Relaxed surfaces of Co3Ir7 (C2/m)

Miller indices refer to the conventional cell with roughly a = 13.7 Å, b = 3.8 Å, c = 5.4 Å, beta = 101.8°. A slab's termination, or an adsorbate's site, needn't be the most stable one. Unless it was free, the lattice is the bulk crystal's, which may come from another functional.

A (11-2) slab (24 Co and 56 Ir atoms), relaxed in RPBE:
80
Lattice="9.6699 0 0 -3.7472 12.9416 0 0 0 20.9871" pbc="T T F"
Ir 7.067 0.633 7.224
Ir 6.306 3.204 7.228
Ir 3.672 3.868 7.225
Ir 1.084 4.532 7.204
Ir 5.562 5.856 7.235
Ir 0.359 7.104 7.224
Ir -0.402 9.675 7.228
Ir 6.633 10.339 7.225
Ir 4.045 11.003 7.204
Ir -1.146 12.327 7.235
Co 4.439 1.295 7.305
Ir 1.886 1.906 7.268
Ir 8.895 2.57 7.252
Co 8.141 5.134 7.286
Co 2.956 6.459 7.289
Co 7.401 7.766 7.305
Ir 4.847 8.377 7.268
Ir 2.186 9.041 7.252
Co 1.432 11.605 7.286
Co 5.917 12.93 7.289
Ir 5.54 0.215 9.384
Co 2.947 0.839 9.395
Ir 0.375 1.516 9.413
Co 7.404 2.136 9.385
Ir 4.789 2.777 9.403
Co 2.223 3.455 9.38
Ir -0.366 4.082 9.422
Ir 6.682 4.724 9.397
Ir 4.069 5.382 9.407
Ir 1.45 6.032 9.404
Ir -1.169 6.686 9.384
Co 5.908 7.31 9.395
Ir 3.336 7.987 9.413
Co 0.696 8.606 9.385
Ir -1.92 9.248 9.403
Co 5.185 9.925 9.38
Ir 2.595 10.553 9.422
Ir -0.026 11.195 9.397
Ir -2.64 11.853 9.407
Ir 4.412 12.503 9.404
Ir 1.474 0.415 11.583
Ir 8.526 1.065 11.58
Ir 5.912 1.723 11.59
Ir 3.291 2.365 11.565
Co 0.701 2.992 11.607
Ir 7.806 3.67 11.584
Co 5.19 4.311 11.602
Ir 2.55 4.931 11.574
Co -0.022 5.608 11.593
Ir 7.055 6.232 11.603
Ir 4.436 6.886 11.583
Ir 1.817 7.536 11.58
Ir -0.796 8.193 11.59
Ir 6.252 8.836 11.565
Co 3.663 9.463 11.607
Ir 1.097 10.14 11.584
Co -1.518 10.782 11.602
Ir 5.511 11.402 11.574
Co 2.939 12.079 11.593
Ir 0.346 12.703 11.603
Co 4.454 1.313 13.701
Ir 3.7 3.877 13.735
Ir 1.039 4.541 13.719
Co 8.155 5.152 13.682
Co 2.93 6.459 13.698
Co -2.255 7.784 13.701
Ir 6.661 10.348 13.735
Ir 4 11.012 13.719
Co 1.447 11.623 13.682
Co 5.891 12.93 13.698
Ir 7.032 0.591 13.752
Ir 1.841 1.915 13.783
Ir -0.747 2.579 13.762
Ir 6.288 3.243 13.759
Ir 5.527 5.814 13.763
Ir 0.324 7.062 13.752
Ir 4.802 8.386 13.783
Ir 2.214 9.05 13.762
Ir -0.42 9.714 13.759
Ir -1.181 12.285 13.763

A (11-2) slab with H added as an adsorbate (24 Co, 1 H and 56 Ir atoms, net moment 0.3 μB), relaxed in RPBE with the first 40 atoms held:
81
Lattice="9.6699 0 0 -3.7472 12.9416 0 0 0 20.9871" pbc="T T F"
Ir 7.067 0.633 5.974
Ir 1.886 1.906 6.018
Ir 8.895 2.57 6.002
Ir 6.306 3.204 5.978
Ir 3.672 3.868 5.975
Ir 1.084 4.532 5.954
Co 8.141 5.134 6.036
Ir 5.562 5.856 5.985
Co 2.956 6.459 6.039
Ir 0.359 7.104 5.974
Ir 4.847 8.377 6.018
Ir 2.186 9.041 6.002
Ir -0.402 9.675 5.978
Ir 6.633 10.339 5.975
Ir 4.045 11.003 5.954
Co 1.432 11.605 6.036
Ir -1.146 12.327 5.985
Co 5.917 12.93 6.039
Co 4.439 1.295 6.055
Co 7.401 7.766 6.055
Ir 5.54 0.215 8.134
Co 2.947 0.839 8.145
Co 7.404 2.136 8.135
Co 2.223 3.455 8.13
Ir 6.682 4.724 8.147
Ir -1.169 6.686 8.134
Co 5.908 7.31 8.145
Co 0.696 8.606 8.135
Co 5.185 9.925 8.13
Ir -0.026 11.195 8.147
Ir 0.375 1.516 8.163
Ir 4.789 2.777 8.153
Ir -0.366 4.082 8.172
Ir 4.069 5.382 8.157
Ir 1.45 6.032 8.154
Ir 3.336 7.987 8.163
Ir -1.92 9.248 8.153
Ir 2.595 10.553 8.172
Ir -2.64 11.853 8.157
Ir 4.412 12.503 8.154
Ir 1.474 0.414 10.332
Ir 8.525 1.065 10.328
Ir 5.913 1.724 10.34
Ir 3.293 2.364 10.312
Ir 7.809 3.675 10.335
Co 5.191 4.31 10.349
Ir 2.549 4.932 10.322
Co -0.019 5.612 10.348
Ir 7.05 6.233 10.35
Ir 4.434 6.884 10.335
Ir 1.812 7.537 10.326
Ir -0.796 8.193 10.347
Ir 6.256 8.834 10.32
Ir 1.098 10.14 10.332
Ir 5.511 11.402 10.322
Co 2.94 12.078 10.342
Co 0.702 2.99 10.355
Co 3.663 9.463 10.355
Co -1.519 10.782 10.351
Ir 0.346 12.704 10.35
Co 4.453 1.31 12.449
Co 2.923 6.459 12.443
Co 1.446 11.625 12.432
Co 5.891 12.928 12.445
Ir 7.028 0.591 12.499
Ir 1.837 1.915 12.529
Ir 8.923 2.573 12.51
Ir 6.285 3.245 12.507
Ir 3.699 3.873 12.483
Ir 1.049 4.523 12.461
Co 8.147 5.131 12.453
Ir 5.513 5.808 12.51
Ir 0.33 7.065 12.546
Co 7.397 7.798 12.465
Ir 4.794 8.389 12.529
Ir 2.21 9.047 12.507
Ir -0.419 9.737 12.504
Ir 6.657 10.351 12.486
Ir 3.999 11.012 12.467
Ir -1.18 12.286 12.511
H -1.152 6.667 13.42

A (11-2) slab with H added as an adsorbate (24 Co, 1 H and 56 Ir atoms, net moment 0.1 μB), relaxed in RPBE with the first 40 atoms held:
81
Lattice="9.6699 0 0 -3.7472 12.9416 0 0 0 20.9871" pbc="T T F"
Ir 7.067 0.633 5.974
Ir 1.886 1.906 6.018
Ir 8.895 2.57 6.002
Ir 6.306 3.204 5.978
Ir 3.672 3.868 5.975
Ir 1.084 4.532 5.954
Co 8.141 5.134 6.036
Ir 5.562 5.856 5.985
Co 2.956 6.459 6.039
Ir 0.359 7.104 5.974
Ir 4.847 8.377 6.018
Ir 2.186 9.041 6.002
Ir -0.402 9.675 5.978
Ir 6.633 10.339 5.975
Ir 4.045 11.003 5.954
Co 1.432 11.605 6.036
Ir -1.146 12.327 5.985
Co 5.917 12.93 6.039
Co 4.439 1.295 6.055
Co 7.401 7.766 6.055
Ir 5.54 0.215 8.134
Co 2.947 0.839 8.145
Co 7.404 2.136 8.135
Co 2.223 3.455 8.13
Ir 6.682 4.724 8.147
Ir -1.169 6.686 8.134
Co 5.908 7.31 8.145
Co 0.696 8.606 8.135
Co 5.185 9.925 8.13
Ir -0.026 11.195 8.147
Ir 0.375 1.516 8.163
Ir 4.789 2.777 8.153
Ir -0.366 4.082 8.172
Ir 4.069 5.382 8.157
Ir 1.45 6.032 8.154
Ir 3.336 7.987 8.163
Ir -1.92 9.248 8.153
Ir 2.595 10.553 8.172
Ir -2.64 11.853 8.157
Ir 4.412 12.503 8.154
Ir 8.528 1.065 10.329
Ir 5.909 1.724 10.344
Ir 3.293 2.365 10.317
Co 0.702 2.991 10.345
Ir 7.808 3.668 10.33
Ir 2.552 4.93 10.32
Co -0.023 5.608 10.339
Ir 4.435 6.885 10.334
Ir 1.817 7.535 10.328
Ir -0.796 8.193 10.339
Ir 6.253 8.834 10.314
Ir 1.098 10.139 10.33
Co -1.521 10.779 10.336
Ir 5.516 11.401 10.322
Co 2.943 12.076 10.342
Ir 1.479 0.416 10.35
Co 5.19 4.311 10.351
Ir 7.055 6.233 10.35
Co 3.662 9.462 10.356
Ir 0.347 12.702 10.351
Co 4.475 1.318 12.446
Co 8.154 5.157 12.431
Co 2.927 6.459 12.445
Co -2.25 7.781 12.449
Co 1.455 11.619 12.431
Co 5.875 12.924 12.447
Ir 7.028 0.589 12.499
Ir 8.91 2.582 12.508
Ir 6.287 3.249 12.508
Ir 3.701 3.894 12.484
Ir 1.04 4.534 12.459
Ir 5.532 5.815 12.511
Ir 0.317 7.06 12.496
Ir 4.8 8.387 12.531
Ir 2.213 9.042 12.51
Ir -0.417 9.715 12.503
Ir 6.657 10.337 12.482
Ir 4.001 11.007 12.466
Ir -1.174 12.242 12.548
Ir 1.817 1.952 12.565
H 2.553 0.689 13.65

A (11-2) slab with H added as an adsorbate (24 Co, 1 H and 56 Ir atoms, net moment 0.4 μB), relaxed in RPBE with the first 40 atoms held:
81
Lattice="9.6699 0 0 -3.7472 12.9416 0 0 0 20.9871" pbc="T T F"
Ir 7.067 0.633 5.974
Ir 1.886 1.906 6.018
Ir 8.895 2.57 6.002
Ir 6.306 3.204 5.978
Ir 3.672 3.868 5.975
Ir 1.084 4.532 5.954
Co 8.141 5.134 6.036
Ir 5.562 5.856 5.985
Co 2.956 6.459 6.039
Ir 0.359 7.104 5.974
Ir 4.847 8.377 6.018
Ir 2.186 9.041 6.002
Ir -0.402 9.675 5.978
Ir 6.633 10.339 5.975
Ir 4.045 11.003 5.954
Co 1.432 11.605 6.036
Ir -1.146 12.327 5.985
Co 5.917 12.93 6.039
Co 4.439 1.295 6.055
Co 7.401 7.766 6.055
Ir 5.54 0.215 8.134
Co 2.947 0.839 8.145
Co 7.404 2.136 8.135
Co 2.223 3.455 8.13
Ir 6.682 4.724 8.147
Ir -1.169 6.686 8.134
Co 5.908 7.31 8.145
Co 0.696 8.606 8.135
Co 5.185 9.925 8.13
Ir -0.026 11.195 8.147
Ir 0.375 1.516 8.163
Ir 4.789 2.777 8.153
Ir -0.366 4.082 8.172
Ir 4.069 5.382 8.157
Ir 1.45 6.032 8.154
Ir 3.336 7.987 8.163
Ir -1.92 9.248 8.153
Ir 2.595 10.553 8.172
Ir -2.64 11.853 8.157
Ir 4.412 12.503 8.154
Ir 1.48 0.417 10.344
Ir 8.531 1.066 10.333
Ir 5.911 1.723 10.345
Ir 3.294 2.364 10.314
Ir 7.809 3.669 10.333
Ir 2.552 4.933 10.321
Co -0.022 5.609 10.34
Ir 7.054 6.235 10.35
Ir 4.436 6.886 10.333
Ir 1.818 7.538 10.328
Ir -0.795 8.198 10.342
Ir 6.257 8.84 10.32
Ir 1.099 10.145 10.331
Co -1.522 10.782 10.333
Ir 5.52 11.405 10.321
Co 2.94 12.077 10.349
Co 0.709 2.984 10.361
Co 5.193 4.312 10.351
Co 3.663 9.466 10.356
Ir 0.341 12.703 10.354
Co 4.461 1.319 12.448
Co 8.153 5.159 12.432
Co 2.93 6.462 12.445
Co 1.456 11.623 12.434
Co 5.895 12.933 12.448
Ir 7.035 0.594 12.499
Ir 1.828 1.951 12.519
Ir 8.917 2.583 12.513
Ir 6.285 3.249 12.508
Ir 3.701 3.883 12.485
Ir 1.038 4.545 12.466
Ir 5.533 5.818 12.512
Ir 0.321 7.064 12.5
Co -2.252 7.78 12.451
Ir 4.804 8.391 12.53
Ir 2.219 9.047 12.51
Ir -0.417 9.706 12.498
Ir 6.665 10.35 12.478
Ir 4.004 11.012 12.467
Ir -1.165 12.259 12.596
H -0.92 12.569 14.149
